Relaxed structures: amorphous Ta78Zr12Hf10 oxide

A learned potential made each cell by melting and quenching, and DFT then relaxed it at 0 K.

A cell of the glass, with its volume free (Hf3O72Ta24Zr3), relaxed in r2SCAN+rVV10:
102
Lattice="11.1095 0 0 0 11.1095 0 0 0 11.1095" pbc="T T T"
O 10.63 2.031 0.217
O 7.72 9.82 0.781
O 2.884 4.745 0.936
Hf 7.353 4.093 0.958
O 0.16 7.229 1.044
O 0.389 9.627 0.955
O 4.165 1.285 1.086
O 2.89 9.297 1.094
Hf 9.32 6.604 1.347
O 9.587 0.278 1.606
O 9.26 3.489 1.685
Hf 2.642 0.066 1.912
O 6.668 2.5 1.94
O 0.838 0.976 2.014
Ta 1.479 8.254 2.122
O 7.582 5.718 2.252
Ta 10.196 2.044 2.386
Ta 8.516 10.077 2.501
O 8.939 8.208 2.568
Ta 5.181 1.72 2.686
O 2.523 6.807 2.661
Ta 3.245 4.965 2.787
O 4.123 3.187 2.865
O 10.322 5.786 2.919
O 4.97 5.638 3.05
O 6.963 10.85 3.203
O 4.292 11.098 3.236
O 1.844 9.819 3.319
O 6.212 8.155 3.384
O 0.153 2.865 3.688
O 0.321 8.114 3.706
O 8.828 1.756 3.798
Ta 6.584 6.408 3.78
O 2.164 4.268 4.127
O 9.839 10.293 4.123
Zr 5.525 9.831 4.418
Ta 10.178 6.759 4.478
O 5.954 1.826 4.63
O 8.341 6.533 4.696
O 1.14 0.597 4.872
Ta 0.501 9.936 4.864
O 3.274 1.958 5.125
Ta 1.46 2.603 5.098
Ta 7.748 1.904 5.332
O 4.469 8.268 5.265
O 6.141 5.582 5.442
O 7.255 9.555 5.515
O 10.08 8.345 5.741
O 8.025 3.628 5.8
O 11.099 5.75 5.806
O 1.697 8.783 5.981
O 4.76 10.818 6.018
O 8.759 0.612 6.414
O 11.048 2.293 6.381
Ta 8.882 9.699 6.356
Ta 4.577 1.509 6.462
O 3.219 6.077 6.528
Ta 3.244 7.933 6.555
O 1.929 3.621 6.666
O 10.833 10.499 6.746
O 4.665 3.563 6.996
Ta 7.231 5.154 7.008
O 6.498 1.59 7.126
O 8.821 6.075 7.349
Ta 10.499 1.096 7.637
Ta 3.221 4.496 7.672
Ta 10.757 5.837 7.692
O 3.507 1.231 7.951
O 6.085 6.288 8.016
O 8.519 9.226 8.075
O 7.225 3.823 8.308
O 3.673 8.438 8.306
O 10.302 4.212 8.43
O 1.448 5.534 8.424
O 9.13 1.902 8.681
O 10.826 7.44 8.726
Ta 7.098 1.93 9.028
O 0.502 1.008 9.13
O 3.871 5.666 9.258
O 7.301 0.056 9.513
O 2.745 3.487 9.455
O 1.405 9.588 9.742
O 5.433 2.179 9.838
Ta 5.54 6.557 9.844
O 6.8 8.064 9.876
Zr 3.568 1.526 9.955
Ta 8.037 9.466 10.041
O 4.171 10.595 9.993
Ta 3.25 9.036 10.134
O 10.022 10.163 10.062
Zr 9.807 3.578 10.255
Ta 2.081 5.244 10.363
Ta 0.063 8.303 10.393
O 1.862 7.224 10.475
O 7.886 2.79 10.619
O 0.404 4.664 10.812
O 9.284 7.95 10.835
O 4.433 7.704 10.857
Ta 0.178 0.265 11.037
O 6.056 5.23 11.008
O 8.825 5.228 11.009
O 2.071 0.595 11.069

A cell of the glass, with its volume free (Hf3O69Ta22Zr4), relaxed in r2SCAN+rVV10:
98
Lattice="10.9223 0 0 0 10.9223 0 0 0 10.9223" pbc="T T T"
O 0.17 1.706 0.066
O 2.38 2.818 0.136
O 0.952 7.701 0.179
O 8.407 10.684 0.32
O 7.345 4.667 0.352
Ta 3.606 4.499 0.629
O 4.596 0.104 1.03
O 4.728 5.991 0.956
O 10.112 5.577 1.051
O 6.505 9.207 1.248
Ta 6.6 0.268 1.313
O 1.973 5.345 1.294
O 7.638 7.038 1.323
Hf 8.575 8.826 1.35
O 3.951 8.769 1.532
Hf 1.535 1.394 1.608
O 6.83 2.133 1.625
Ta 0.679 6.57 1.658
O 2.074 10.2 1.815
Zr 5.605 7.418 1.963
O 10.374 8.367 2.174
O 3.822 3.753 2.361
O 0.018 0.32 2.517
O 8.193 10.536 2.665
O 3.181 1.219 2.888
O 9.463 2.413 2.857
Ta 3.885 10.275 2.921
O 5.7 0.245 3.136
O 1.237 2.872 3.056
Ta 0.809 9.414 3.136
O 1.59 7.558 3.201
O 0.347 5.522 3.543
O 6.186 6.295 3.572
O 4.912 8.68 3.639
Ta 9.312 0.763 3.728
Ta 3.056 2.992 3.995
Zr 10.392 3.729 4.068
O 8.699 4.89 4.291
O 8.538 7.876 4.288
O 2.331 9.789 4.334
O 10.367 9.906 4.386
O 7.617 1.405 4.499
O 4.926 2.681 4.703
O 2.525 4.611 4.802
Ta 7.577 6.281 4.78
Ta 5.847 1.114 4.954
Ta 1.459 6.232 5.026
O 4.396 10.636 5.042
O 10.277 1.819 5.197
O 3.185 7.11 5.203
O 2.459 1.785 5.36
O 0.23 7.66 5.533
Ta 4.347 8.513 5.483
O 6.057 7.805 5.879
Ta 9.566 8.641 5.879
O 0.092 4.805 5.973
O 8.748 10.465 6.027
Hf 2.431 0.116 6.393
O 6.882 5.214 6.387
O 8.362 7.193 6.58
O 0.475 10.847 6.641
O 5.995 0.765 6.831
O 8.483 2.496 6.793
Ta 9.764 0.928 6.914
O 3.517 9.323 6.958
O 1.837 6.148 7.215
Ta 7.785 4.008 7.621
Ta 6.681 7.174 7.705
O 9.973 8.732 7.751
Ta 0.342 5.047 7.895
O 4.803 6.757 7.861
O 2.579 1.202 8.076
O 9.504 4.32 8.297
O 8.534 0.388 8.484
O 10.738 1.546 8.547
O 6.818 8.845 8.464
Zr 6.415 10.862 8.576
O 1.328 3.693 8.669
Ta 3.109 6.965 8.716
O 1.689 8.358 8.653
O 6.646 3.175 8.77
O 7.495 5.912 8.865
O 10.636 6.368 9.126
Ta 10.898 8.401 9.427
O 4.624 10.385 9.362
Ta 1.592 1.943 9.478
O 2.999 5.479 9.766
Ta 9.551 0.86 10.134
O 3.801 8.069 10.06
O 10.711 10.149 10.066
O 6.415 0.937 10.356
O 8.625 2.452 10.4
O 2.239 0.311 10.511
O 9.151 8.05 10.497
O 4.906 3.414 10.674
Zr 8.669 6.026 10.706
Ta 6.745 2.995 10.816
Ta 3.545 9.855 10.762

A cell of the glass, with its volume free (Hf3O72Ta24Zr3), relaxed in r2SCAN+rVV10:
102
Lattice="11.0901 0 0 0 11.0901 0 0 0 11.0901" pbc="T T T"
O 5.872 1.703 0.068
Zr 7.536 3.216 0.102
Ta 9.492 6.611 0.063
O 4.08 4.699 0.163
O 6.805 9.696 0.32
O 8.271 1.19 0.371
Ta 3.624 6.495 0.525
O 3.971 8.527 0.534
O 9.618 8.456 0.576
O 10.979 0.708 0.807
O 7.764 6.876 1.132
O 9.236 3.169 1.366
O 6.698 4.367 1.413
O 10.162 5.535 1.422
O 2.019 6.709 1.465
Ta 8.066 8.967 1.62
O 3.585 2.689 1.733
Ta 5.091 1.468 1.788
Ta 9.526 1.241 1.907
O 4.644 10.804 1.991
O 4.787 6.565 2.051
O 8.637 10.65 2.263
Zr 4.52 8.863 2.526
O 6.702 1.833 2.631
Zr 6.686 6.019 2.589
O 6.401 8.421 2.635
O 0.216 2.852 2.833
Ta 10.027 4.275 2.887
O 8.857 8.081 3.201
O 2.643 5.095 3.327
O 0.659 8.477 3.336
Ta 3.512 3.497 3.434
Ta 1.765 6.885 3.419
O 10.795 0.455 3.522
O 8.238 4.691 3.499
O 5.303 4.112 3.629
O 0.052 5.811 3.63
O 9.108 2.276 3.734
O 3.279 7.937 3.759
O 4.389 1.682 3.923
O 2.434 10.527 3.854
Hf 7.118 3.061 4.206
Ta 0.59 9.975 4.484
O 2.133 2.58 4.566
O 7.166 6.73 4.616
Ta 11.069 2.006 4.717
O 7.104 9.709 4.948
O 10.55 3.947 5.025
Ta 8.493 8.386 4.995
Ta 3.126 0.757 5.061
O 9.883 9.628 5.174
O 1.698 6.484 5.446
O 6.881 1.54 5.505
O 4.642 10.678 5.5
O 1.081 0.651 5.571
Ta 11.071 5.685 5.703
O 9.714 6.895 5.71
O 6.639 4.293 5.773
O 4.793 6.72 5.843
O 1.222 9.211 6.083
Ta 6.41 11.021 6.182
O 9.912 1.793 6.33
Ta 6.529 6.048 6.271
O 3.292 1.415 6.854
O 7.59 7.992 6.863
O 8.178 10.658 7.158
Hf 3.558 6.85 7.356
O 0.156 5.03 7.494
O 2.913 4.983 7.718
O 7.715 5.613 7.76
O 5.62 0.432 7.922
O 10.252 8.544 7.947
Ta 9.386 1.045 7.999
O 1.622 7.403 8.012
Ta 1.008 9.269 8.032
O 2.68 10.26 8.066
O 0.001 11.027 8.057
O 5.218 5.734 8.182
O 4.356 8.35 8.439
Ta 8.49 8.913 8.36
Ta 3.717 0.697 8.569
O 7.832 1.792 8.876
O 4.133 2.566 9.033
Ta 1.254 5.558 8.959
O 6.666 9.45 8.996
Ta 4.016 4.351 9.35
O 10.433 1.873 9.385
Ta 6.919 5.821 9.424
O 8.933 10.54 9.477
O 8.29 7.404 9.589
O 3.032 6.435 9.747
O 1.982 4.101 9.824
O 6.115 4.125 9.809
O 2.177 1.05 9.855
Hf 6.99 0.265 9.995
Ta 5.143 8.89 10.008
O 0.857 9.653 9.963
Ta 0.464 0.437 10.078
O 11.037 6.361 10.06
O 4.664 10.757 10.064
O 8.431 5.003 10.405
O 5.674 7.001 10.428
